Relaxed structures: P2/c GdTaO4(010) on I4/mcm KN3(101)

2 cells of GdTaO4(010) on 2 of KN3(101), with [001] along [1-1-1]; the film is strained by +3.4% and −1.0% in the plane and −0.7% along its normal. The learned potential PET-MAD placed the film on the substrate, for up to three pairs of terminations. DFT then relaxed up to 6 Å on each side of the interface, with the rest of the substrate held and the rest of the film rigid, and the same atoms of each slab alone.

The interface (16 Gd, 16 K, 48 N, 64 O and 16 Ta atoms), relaxed in r2SCAN+rVV10:
160
Lattice="-2.1676 5.0578 0 -8.8378 -5.0578 0 0 0 53.76" pbc="T T F"
N -2.505 2.523 6.641
N -3.518 2.282 7.168
N -4.547 2.027 7.702
K -9.915 -0.816 8.12
K -4.247 -0.776 8.091
N -7.14 -0.116 8.675
N -1.5 -0.026 8.832
N -7.12 0.917 9.234
N -1.468 1.013 9.368
N -7.115 1.95 9.796
N -1.43 2.06 9.913
K -4.282 2.758 10.425
K -7.614 -2.155 10.573
N -9.511 0.044 10.896
N -3.925 -0.071 10.961
N -10.383 -0.391 11.555
N -4.837 -0.45 11.594
N -5.751 -0.83 12.23
N -2.415 4.234 12.212
K -7.587 1.374 12.747
K -2.084 1.374 12.747
N -8.17 -2.87 13.257
N -4.835 2.187 13.257
N -8.17 -1.869 13.885
N -4.835 3.188 13.885
N -8.17 -0.869 14.514
N -2.668 -0.868 14.514
K -10.922 -0.055 15.024
K -5.419 -0.055 15.024
N -5.083 -2.905 15.535
N -1.748 2.153 15.535
N -6.003 -3.299 16.163
N -2.668 1.759 16.163
N -6.923 -3.693 16.791
N -3.588 1.365 16.791
K -8.754 -1.485 17.302
K -3.251 -1.484 17.302
N -6.003 -0.671 17.812
N -2.668 4.387 17.812
N -6.003 0.33 18.44
N -0.5 0.33 18.44
N -9.338 -3.727 19.068
N -6.003 1.331 19.068
K -6.578 -2.914 19.608
K -3.263 2.145 19.577
N -8.391 -0.691 20.102
N -2.933 -0.704 20.084
N -9.288 -1.11 20.738
N -3.834 -1.11 20.721
N -10.185 -1.527 21.373
N -4.736 -1.516 21.357
K -1.063 0.717 21.773
K -6.601 0.708 21.928
N -3.881 1.572 22.356
N -7.231 -3.575 22.505
N -3.775 2.622 22.885
N -7.215 -2.521 23.041
N -3.673 3.659 23.424
N -7.197 -1.473 23.565
K -4.257 -0.911 24.14
K -9.809 -0.794 24.257
N -6.455 1.503 25.144
N -5.289 1.53 25.314
N -4.135 1.516 25.497
O -1.099 2.24 26.346
O -7.325 -4.089 26.351
O -2.809 -1.138 26.503
O -5.627 -0.771 26.525
Gd -7.463 0.353 27.287
Gd -3.124 2.836 27.33
Ta -8.631 -3.448 27.497
Ta -4.203 -0.932 27.662
O -8.027 -1.704 28.233
O -0.398 -0.132 28.234
O -6.866 2.29 28.322
O -3.685 0.882 28.371
O -9.183 0.832 29.012
O -1.394 2.382 29.018
O -5.806 -0.182 29.101
O -4.775 3.372 29.103
Ta -9.706 -0.92 29.711
Ta -5.29 1.592 29.782
Gd -6.422 -2.211 30.107
Gd -1.993 0.359 30.113
O -8.299 -1.073 30.91
O -2.277 4.283 30.909
O -3.872 1.47 30.981
O -6.718 1.735 30.966
O -7.213 -3.551 31.854
O -2.795 -1.023 31.854
O -5.617 -0.823 31.852
O -1.198 1.706 31.852
Gd -7.5 0.339 32.666
Gd -3.081 2.868 32.666
Ta -8.625 -3.454 33.075
Ta -4.206 -0.925 33.075
O -8.116 -1.661 33.778
O -3.697 0.867 33.778
O -6.884 2.341 33.775
O -2.465 4.87 33.775
O -5.8 -0.188 34.442
O -9.201 0.867 34.443
O -1.381 2.341 34.442
O -4.782 3.396 34.443
Ta -9.71 -0.926 35.145
Ta -5.291 1.603 35.145
Gd -6.417 -2.189 35.553
Gd -1.998 0.34 35.553
O -8.298 -1.024 36.367
O -3.879 1.505 36.367
O -6.702 1.705 36.365
O -2.283 4.234 36.365
O -7.213 -3.551 37.279
O -2.795 -1.023 37.279
O -5.617 -0.823 37.276
O -1.198 1.706 37.276
Gd -7.5 0.339 38.091
Gd -3.081 2.868 38.091
Ta -8.625 -3.454 38.499
Ta -4.206 -0.925 38.499
O -8.116 -1.661 39.203
O -3.697 0.867 39.203
O -6.884 2.341 39.2
O -2.465 4.87 39.2
O -5.8 -0.188 39.866
O -9.201 0.867 39.867
O -1.381 2.341 39.866
O -4.782 3.396 39.867
Ta -9.71 -0.926 40.57
Ta -5.291 1.603 40.57
Gd -6.417 -2.189 40.977
Gd -1.998 0.34 40.977
O -8.298 -1.024 41.791
O -3.879 1.505 41.791
O -6.702 1.705 41.79
O -2.283 4.234 41.79
O -7.196 -3.602 42.667
O -2.777 -1.073 42.667
O -5.639 -0.774 42.667
O -1.22 1.755 42.667
Gd -7.501 0.341 43.502
Gd -3.082 2.87 43.502
Ta -8.626 -3.452 43.845
Ta -4.207 -0.923 43.845
O -4.746 -2.677 44.526
O -8.094 -1.699 44.526
O -0.327 -0.148 44.526
O -3.675 0.83 44.526
O -5.872 -0.16 45.336
O -9.144 0.847 45.335
O -1.453 2.369 45.336
O -4.725 3.376 45.335
Ta -9.721 -0.921 46.077
Ta -5.302 1.608 46.077
Gd -6.426 -2.183 46.199
Gd -2.007 0.346 46.199
O -8.323 -1.417 47.158
O -3.904 1.112 47.158
O -6.698 2.107 47.16
O -2.279 4.636 47.16

The slab of I4/mcm KN3(101) alone (16 K and 48 N atoms), relaxed in r2SCAN+rVV10:
64
Lattice="-2.1676 5.0578 0 -8.8378 -5.0578 0 0 0 33.6" pbc="T T F"
N -2.505 2.523 7.275
N -3.518 2.282 7.801
N -4.547 2.027 8.335
K -4.247 -0.776 8.725
K -9.915 -0.816 8.753
N -7.14 -0.116 9.309
N -1.5 -0.026 9.466
N -7.12 0.917 9.867
N -1.468 1.013 10.001
N -7.115 1.95 10.43
N -1.43 2.06 10.546
K -4.282 2.758 11.058
K -7.614 -2.155 11.206
N -9.511 0.044 11.529
N -3.925 -0.071 11.594
N -10.383 -0.391 12.188
N -4.837 -0.45 12.227
N -2.415 4.234 12.845
N -5.751 -0.83 12.863
K -7.587 1.374 13.38
K -2.084 1.374 13.38
N -8.17 -2.87 13.89
N -4.835 2.187 13.89
N -8.17 -1.869 14.519
N -4.835 3.188 14.519
N -8.17 -0.869 15.147
N -2.668 -0.868 15.147
K -10.922 -0.055 15.657
K -5.419 -0.055 15.657
N -5.083 -2.905 16.168
N -1.748 2.153 16.168
N -6.003 -3.299 16.796
N -2.668 1.759 16.796
N -6.923 -3.693 17.424
N -3.588 1.365 17.424
K -8.754 -1.485 17.935
K -3.251 -1.484 17.935
N -6.003 -0.671 18.445
N -2.668 4.387 18.445
N -6.003 0.33 19.073
N -0.5 0.33 19.073
N -9.338 -3.727 19.702
N -6.003 1.331 19.702
K -6.575 -2.927 20.246
K -3.253 2.14 20.249
N -8.408 -0.724 20.741
N -2.918 -0.71 20.717
N -9.282 -1.154 21.399
N -3.827 -1.095 21.361
N -4.733 -1.478 22.001
N -10.158 -1.584 22.057
K -1.056 0.612 22.401
K -6.54 0.75 22.556
N -7.245 -3.62 23.039
N -3.731 1.568 23.141
N -7.2 -2.57 23.581
N -3.727 2.6 23.711
N -7.157 -1.529 24.116
N -3.715 3.632 24.275
K -9.733 -0.775 24.86
K -4.422 -0.783 24.896
N -6.268 1.482 25.255
N -7.297 1.213 25.786
N -8.311 0.957 26.305

The strained slab of P2/c GdTaO4(010) alone (16 Gd, 64 O and 16 Ta atoms), relaxed in r2SCAN+rVV10:
96
Lattice="-2.1676 5.0578 0 -8.8378 -5.0578 0 0 0 34.56" pbc="T T F"
O -7.251 -3.928 6.887
O -2.832 -1.399 6.887
O -5.588 -0.438 6.886
O -1.169 2.091 6.886
Gd -7.503 0.346 7.817
Gd -3.084 2.875 7.817
Ta -8.629 -3.447 7.992
Ta -4.21 -0.918 7.992
O -4.778 -2.693 8.724
O -8.061 -1.673 8.724
O -0.359 -0.164 8.724
O -3.642 0.856 8.724
O -5.818 -0.147 9.531
O -9.189 0.839 9.531
O -1.399 2.382 9.531
O -4.77 3.368 9.531
Ta -9.712 -0.919 10.213
Ta -5.293 1.61 10.213
Gd -6.418 -2.183 10.564
Gd -2 0.346 10.564
O -8.294 -1.069 11.4
O -3.875 1.46 11.4
O -6.711 1.76 11.399
O -2.292 4.289 11.4
O -7.216 -3.546 12.312
O -2.797 -1.018 12.312
O -5.619 -0.818 12.309
O -1.2 1.711 12.309
Gd -7.502 0.344 13.124
Gd -3.083 2.873 13.124
Ta -8.627 -3.448 13.532
Ta -4.208 -0.919 13.532
O -8.118 -1.656 14.236
O -3.699 0.873 14.236
O -6.886 2.346 14.233
O -2.467 4.875 14.233
O -5.802 -0.183 14.899
O -9.203 0.872 14.9
O -1.383 2.346 14.899
O -4.784 3.401 14.9
Ta -9.712 -0.921 15.603
Ta -5.293 1.608 15.603
Gd -6.42 -2.184 16.01
Gd -2.001 0.345 16.01
O -8.3 -1.019 16.824
O -3.881 1.51 16.824
O -6.705 1.71 16.823
O -2.286 4.239 16.823
O -7.216 -3.546 17.736
O -2.797 -1.018 17.736
O -5.619 -0.818 17.734
O -1.2 1.711 17.734
Gd -7.502 0.344 18.548
Gd -3.083 2.873 18.548
Ta -8.627 -3.448 18.956
Ta -4.208 -0.919 18.956
O -8.118 -1.656 19.66
O -3.699 0.873 19.66
O -6.886 2.346 19.657
O -2.467 4.875 19.657
O -5.802 -0.183 20.323
O -9.203 0.872 20.325
O -1.383 2.346 20.323
O -4.784 3.401 20.325
Ta -9.712 -0.921 21.027
Ta -5.293 1.608 21.027
Gd -6.42 -2.184 21.435
Gd -2.001 0.345 21.435
O -8.3 -1.019 22.248
O -3.881 1.51 22.248
O -6.705 1.71 22.247
O -2.286 4.239 22.247
O -7.199 -3.597 23.124
O -2.78 -1.068 23.124
O -5.641 -0.768 23.125
O -1.222 1.76 23.125
Gd -7.503 0.346 23.959
Gd -3.084 2.875 23.959
Ta -8.629 -3.447 24.302
Ta -4.21 -0.918 24.302
O -4.748 -2.672 24.984
O -8.097 -1.694 24.983
O -0.329 -0.143 24.984
O -3.678 0.835 24.983
O -5.874 -0.155 25.794
O -9.146 0.852 25.792
O -1.455 2.374 25.794
O -4.727 3.381 25.792
Ta -9.723 -0.915 26.534
Ta -5.304 1.613 26.534
Gd -6.428 -2.178 26.656
Gd -2.009 0.351 26.656
O -8.326 -1.411 27.616
O -3.907 1.118 27.616
O -6.7 2.112 27.617
O -2.281 4.641 27.617
